Relaxed structures: F-43m InSb(110) on R-3m RbLaO2(0001)

4 cells of InSb(110) on 10 of RbLaO2(0001), with [001] along [1-100]; the film is strained by +0.8% and −1.2% in the plane and +0.4% along its normal. The learned potential PET-MAD placed the film on the substrate, for up to three pairs of terminations. DFT then relaxed up to 6 Å on each side of the interface, with the rest of the substrate held and the rest of the film rigid, and the same atoms of each slab alone.

The interface (40 In, 30 La, 60 O, 30 Rb and 40 Sb atoms), relaxed in r2SCAN+rVV10:
200
Lattice="-5.5835 -3.2237 0 9.3059 -16.1183 0 0 0 56" pbc="T T F"
Rb 5.388 -16.232 6.875
Rb 3.527 -13.009 6.875
Rb 1.665 -9.785 6.875
Rb -0.196 -6.561 6.875
Rb -2.057 -3.338 6.875
O 5.466 -14.036 8.643
O 3.605 -10.812 8.643
O 1.744 -7.588 8.643
O -0.117 -4.365 8.643
O -1.978 -1.141 8.643
O 3.775 -17.162 8.835
O 1.913 -13.938 8.835
O 0.052 -10.715 8.835
O -1.809 -7.491 8.835
O -3.67 -4.267 8.835
La 7.443 -15.041 9.769
La 5.581 -11.818 9.769
La 3.72 -8.594 9.769
La 1.859 -5.37 9.769
La -0.002 -2.147 9.769
La 5.564 -18.275 10.002
La 3.703 -15.052 10.002
La 1.842 -11.828 10.002
La -0.02 -8.604 10.002
La -1.881 -5.38 10.002
O 5.623 -16.094 11.144
O 3.762 -12.87 11.144
O 7.378 -12.934 11.062
O 5.517 -9.71 11.062
O 1.901 -9.647 11.144
O 3.656 -6.487 11.062
O 0.04 -6.423 11.144
O 1.795 -3.263 11.062
O -1.821 -3.199 11.144
O -0.067 -0.039 11.062
Rb 3.722 -17.193 13.115
Rb 1.861 -13.969 13.115
Rb 5.583 -13.969 13.115
Rb 0 -10.745 13.115
Rb 3.722 -10.745 13.115
Rb -1.861 -7.522 13.115
Rb 1.861 -7.522 13.115
Rb -3.722 -4.298 13.115
Rb 0 -4.298 13.115
Rb -1.861 -1.075 13.115
O 3.722 -15.044 15.168
O 7.445 -15.044 15.168
O 1.861 -11.82 15.168
O 5.583 -11.82 15.168
O 0 -8.596 15.168
O 3.722 -8.596 15.168
O -1.861 -5.373 15.168
O 1.861 -5.373 15.168
O -3.722 -2.149 15.168
O 0 -2.149 15.168
La 5.583 -16.118 16.36
La 3.722 -12.895 16.36
La 7.445 -12.895 16.36
La 1.861 -9.671 16.36
La 5.584 -9.671 16.36
La 0 -6.447 16.36
La 3.722 -6.447 16.36
La -1.861 -3.224 16.36
La 1.861 -3.224 16.36
La 0 0 16.36
O 3.722 -17.193 17.552
O 1.861 -13.969 17.552
O 5.583 -13.969 17.552
O 0 -10.745 17.552
O 3.722 -10.745 17.552
O -1.861 -7.522 17.552
O 1.861 -7.522 17.552
O -3.722 -4.298 17.552
O 0 -4.298 17.552
O -1.861 -1.075 17.552
Rb 3.722 -15.044 19.605
Rb 7.445 -15.044 19.605
Rb 1.861 -11.82 19.605
Rb 5.583 -11.82 19.605
Rb 0 -8.596 19.605
Rb 3.722 -8.596 19.605
Rb -1.861 -5.373 19.605
Rb 1.861 -5.373 19.605
Rb -3.722 -2.149 19.605
Rb 0 -2.149 19.605
O 5.519 -16.155 21.588
O 3.662 -12.926 21.59
O 1.811 -9.696 21.597
O -0.046 -6.475 21.597
O -1.916 -3.257 21.59
O 1.911 -16.087 21.68
O 0.061 -12.854 21.691
O -1.788 -9.628 21.701
O -3.653 -6.41 21.693
O -5.529 -3.194 21.682
La 5.577 -13.972 22.721
La 3.727 -10.742 22.721
La 1.875 -7.513 22.724
La 0.009 -4.292 22.719
La -1.865 -1.075 22.72
La 3.692 -17.21 22.959
La 1.837 -13.98 22.967
La -0.005 -10.745 22.993
La -1.86 -7.521 22.997
La -3.737 -4.309 22.974
O 7.349 -15.098 23.884
O 5.498 -11.871 23.887
O 3.657 -8.635 23.894
O 1.799 -5.405 23.893
O -0.081 -2.192 23.888
O 3.815 -14.989 24.066
O 1.978 -11.754 24.081
O 0.135 -8.518 24.103
O -1.737 -5.297 24.087
O -3.624 -2.093 24.069
Rb 5.666 -16.068 25.818
Rb 3.86 -12.832 25.825
Rb -1.703 -3.11 25.832
Rb 2.111 -9.546 25.854
Rb 0.267 -6.278 25.861
Sb -1.78 -9.802 27.604
Sb 1.483 -2.596 27.632
Sb 8.422 -14.678 27.678
Sb 6.088 -10.599 27.652
In 2.705 -15.269 28.651
In 0.395 -11.221 28.689
In -1.909 -7.213 28.687
In -4.256 -3.201 28.662
In 7.258 -15.339 30.206
In 4.947 -11.295 30.19
In 2.652 -7.249 30.162
In 0.31 -3.237 30.179
Sb 4.675 -14.134 30.287
Sb 2.368 -10.086 30.31
Sb 0.055 -6.074 30.313
Sb -2.287 -2.06 30.293
Sb 3.023 -17.784 32.592
In 3.253 -14.964 32.592
Sb 0.696 -13.754 32.592
In 0.926 -10.934 32.592
Sb -1.63 -9.724 32.592
In -1.4 -6.905 32.592
Sb -3.956 -5.695 32.592
In -3.727 -2.875 32.592
In 7.208 -15.367 34.91
Sb 4.651 -14.157 34.909
In 4.881 -11.337 34.91
Sb 2.325 -10.127 34.909
In 2.555 -7.308 34.91
Sb -0.001 -6.098 34.909
In 0.228 -3.278 34.91
Sb -2.328 -2.068 34.909
Sb 3.023 -17.784 37.227
In 3.253 -14.964 37.227
Sb 0.696 -13.754 37.227
In 0.926 -10.934 37.227
Sb -1.63 -9.724 37.227
In -1.4 -6.905 37.227
Sb -3.956 -5.695 37.227
In -3.727 -2.875 37.227
In 7.208 -15.367 39.545
Sb 4.651 -14.157 39.544
In 4.881 -11.337 39.545
Sb 2.325 -10.127 39.544
In 2.555 -7.308 39.545
Sb -0.001 -6.098 39.544
In 0.228 -3.278 39.545
Sb -2.328 -2.068 39.544
Sb 3.023 -17.784 41.862
In 3.253 -14.964 41.863
Sb 0.696 -13.754 41.862
In 0.926 -10.934 41.863
Sb -1.63 -9.724 41.862
In -1.4 -6.905 41.863
Sb -3.956 -5.695 41.862
In -3.727 -2.875 41.863
In 7.208 -15.367 44.18
Sb 4.651 -14.157 44.18
In 4.881 -11.337 44.18
Sb 2.325 -10.127 44.18
In 2.555 -7.308 44.18
Sb -0.001 -6.098 44.18
In 0.228 -3.278 44.18
Sb -2.328 -2.068 44.18
Sb 3.074 -17.771 46.463
Sb 0.748 -13.741 46.463
Sb -1.579 -9.712 46.463
Sb -3.905 -5.682 46.463
In 3.31 -14.948 46.559
In 0.984 -10.919 46.559
In -1.343 -6.889 46.559
In -3.669 -2.859 46.559
In 6.808 -15.612 48.259
In 4.481 -11.583 48.259
In 2.155 -7.553 48.259
In -0.172 -3.523 48.259
Sb 4.48 -14.272 49.071
Sb 2.154 -10.242 49.071
Sb -0.173 -6.213 49.071
Sb -2.499 -2.183 49.071

The strained slab of F-43m InSb(110) alone (40 In and 40 Sb atoms), relaxed in r2SCAN+rVV10:
80
Lattice="-5.5835 -3.2237 0 9.3059 -16.1183 0 0 0 34.56" pbc="T T F"
Sb 8.404 -14.666 6.597
Sb 6.077 -10.636 6.597
Sb 3.752 -6.606 6.598
Sb 1.423 -2.577 6.596
In 2.821 -15.2 7.409
In 0.495 -11.171 7.409
In -1.833 -7.141 7.41
In -4.158 -3.112 7.409
In 7.234 -15.343 9.107
In 4.907 -11.312 9.107
In 2.581 -7.284 9.107
In 0.255 -3.253 9.107
Sb 4.673 -14.135 9.205
Sb 2.345 -10.105 9.206
Sb 0.02 -6.076 9.206
Sb -2.307 -2.046 9.205
Sb 2.993 -17.774 11.485
In 3.223 -14.954 11.486
Sb 0.667 -13.744 11.485
In 0.897 -10.925 11.486
Sb -1.66 -9.715 11.485
In -1.43 -6.895 11.486
Sb -3.986 -5.685 11.485
In -3.756 -2.866 11.486
In 7.178 -15.357 13.803
Sb 4.622 -14.147 13.803
In 4.851 -11.328 13.803
Sb 2.295 -10.118 13.803
In 2.525 -7.298 13.803
Sb -0.031 -6.088 13.803
In 0.199 -3.269 13.803
Sb -2.358 -2.058 13.803
Sb 2.993 -17.774 16.12
In 3.223 -14.954 16.121
Sb 0.667 -13.744 16.12
In 0.897 -10.925 16.121
Sb -1.66 -9.715 16.12
In -1.43 -6.895 16.121
Sb -3.986 -5.685 16.12
In -3.756 -2.866 16.121
In 7.178 -15.357 18.439
Sb 4.622 -14.147 18.438
In 4.851 -11.328 18.439
Sb 2.295 -10.118 18.438
In 2.525 -7.298 18.439
Sb -0.031 -6.088 18.438
In 0.199 -3.269 18.439
Sb -2.358 -2.058 18.438
Sb 2.993 -17.774 20.756
In 3.223 -14.954 20.756
Sb 0.667 -13.744 20.756
In 0.897 -10.925 20.756
Sb -1.66 -9.715 20.756
In -1.43 -6.895 20.756
Sb -3.986 -5.685 20.756
In -3.756 -2.866 20.756
In 7.178 -15.357 23.074
Sb 4.622 -14.147 23.073
In 4.851 -11.328 23.074
Sb 2.295 -10.118 23.073
In 2.525 -7.298 23.074
Sb -0.031 -6.088 23.073
In 0.199 -3.269 23.074
Sb -2.358 -2.058 23.073
Sb 3.044 -17.761 25.356
Sb 0.718 -13.732 25.356
Sb -1.608 -9.702 25.356
Sb -3.935 -5.673 25.356
In 3.28 -14.939 25.453
In 0.954 -10.909 25.453
In -1.372 -6.879 25.453
In -3.699 -2.85 25.453
In 6.778 -15.603 27.152
In 4.451 -11.573 27.152
In 2.125 -7.543 27.152
In -0.202 -3.514 27.152
Sb 4.45 -14.262 27.964
Sb 2.124 -10.233 27.964
Sb -0.203 -6.203 27.964
Sb -2.529 -2.174 27.964
